Relaxed structures: P63/mmc Ti(10-11) on Fm-3m Ir2P(100)

3 cells of Ti(10-11) on 3 of Ir2P(100), with [2-1-1-3] along [001]; the film is strained by +2.2% and −3.4% in the plane and +0.6% along its normal. The learned potential PET-MAD placed the film on the substrate, for up to three pairs of terminations. DFT then relaxed up to 6 Å on each side of the interface, with the rest of the substrate held and the rest of the film rigid, and the same atoms of each slab alone.

The interface (Ir30P15Ti36), relaxed in r2SCAN+rVV10:
81
Lattice="3.911 3.911 0 -7.822 3.911 0 0 0 38.4" pbc="T T F"
P -1.955 1.954 6.509
P -5.866 5.864 6.509
P -1.955 5.864 6.509
Ir 0.002 1.954 7.756
Ir -5.864 3.909 7.756
Ir -1.953 3.909 7.756
Ir 1.958 3.909 7.756
Ir -3.909 5.865 7.756
Ir 0.002 5.865 7.756
P -7.82 3.911 9.138
P -3.909 3.911 9.138
P 0.002 3.911 9.138
Ir -3.909 1.955 10.522
Ir 0.002 1.955 10.522
Ir -5.864 3.91 10.521
Ir -1.953 3.91 10.521
Ir 1.958 3.91 10.521
Ir -3.909 5.866 10.522
P -1.956 1.956 11.892
P 1.956 1.956 11.892
P -1.956 5.867 11.892
Ir -3.911 1.956 13.274
Ir 0 1.956 13.274
Ir -5.867 3.911 13.274
Ir -1.956 3.911 13.274
Ir 1.956 3.911 13.274
Ir -3.911 5.867 13.274
P -7.806 3.914 14.659
P -3.906 3.919 14.666
P 0.003 3.919 14.658
Ir 0.014 1.965 16.012
Ir -1.955 3.915 16.037
Ir 1.968 3.919 16.043
Ir -3.911 1.955 16.071
Ir -5.833 3.943 16.056
Ir -3.871 5.897 16.068
P -1.955 1.946 17.387
P -5.814 5.911 17.406
P -1.927 5.897 17.446
Ir 0.017 1.983 18.758
Ir -1.997 3.885 18.814
Ir 1.961 3.929 18.894
Ir -5.722 4.007 18.857
Ir -0.007 5.825 18.946
Ir -3.818 5.977 18.91
Ti 0.219 0.267 20.431
Ti -0.267 3.616 20.545
Ti -3.783 4.008 20.607
Ti -1.827 5.98 20.825
Ti 2.197 2.276 20.949
Ti -2.253 1.604 20.964
Ti -0.633 0.78 23.01
Ti -2.043 3.549 22.963
Ti -3.451 5.92 22.97
Ti 0.778 3.224 23.217
Ti -5.684 4.356 23.165
Ti -0.418 5.865 23.27
Ti -2.355 1.483 25.126
Ti -5.006 6.68 25.123
Ti -3.708 4.083 25.168
Ti 0.423 1.304 25.492
Ti -0.881 3.912 25.492
Ti -2.184 6.519 25.492
Ti -4.073 2.155 27.371
Ti 1.142 3.459 27.371
Ti -5.376 4.763 27.371
Ti -1.277 1.996 27.723
Ti -2.581 4.603 27.723
Ti -3.884 7.211 27.723
Ti 0.753 1.552 29.584
Ti -0.551 4.159 29.584
Ti -1.854 6.767 29.584
Ti -2.975 2.657 30.008
Ti 2.24 3.961 30.008
Ti -4.279 5.264 30.008
Ti -0.885 2.288 31.678
Ti -2.189 4.896 31.678
Ti -3.492 7.503 31.678
Ti 1.894 2.138 32.055
Ti -4.625 3.442 32.055
Ti 0.59 4.745 32.055

The strained slab of P63/mmc Ti(10-11) alone (Ti36), relaxed in r2SCAN+rVV10:
36
Lattice="3.911 3.911 0 -7.822 3.911 0 0 0 25.6" pbc="T T F"
Ti 0.009 2.795 7.124
Ti -6.509 4.097 7.123
Ti -1.295 5.401 7.123
Ti -2.424 1.221 7.514
Ti -3.729 3.827 7.514
Ti -5.033 6.434 7.514
Ti -0.335 0.946 9.241
Ti -1.64 3.552 9.242
Ti -2.943 6.16 9.242
Ti 1.167 3.296 9.623
Ti -5.352 4.598 9.623
Ti -0.138 5.902 9.623
Ti -2.05 1.547 11.506
Ti -3.354 4.155 11.506
Ti -4.658 6.762 11.506
Ti 0.74 1.378 11.856
Ti -0.564 3.985 11.856
Ti -1.868 6.592 11.856
Ti -3.756 2.228 13.735
Ti 1.458 3.532 13.735
Ti -5.06 4.836 13.735
Ti -0.961 2.069 14.088
Ti -2.264 4.676 14.088
Ti -3.568 7.284 14.088
Ti 1.07 1.625 15.948
Ti -5.449 2.929 15.948
Ti -0.234 4.232 15.948
Ti -2.658 2.73 16.373
Ti 2.556 4.034 16.373
Ti -3.962 5.337 16.373
Ti -0.568 2.361 18.043
Ti -7.087 3.665 18.043
Ti -1.872 4.969 18.043
Ti 2.21 2.211 18.419
Ti -4.308 3.515 18.419
Ti 0.907 4.818 18.419
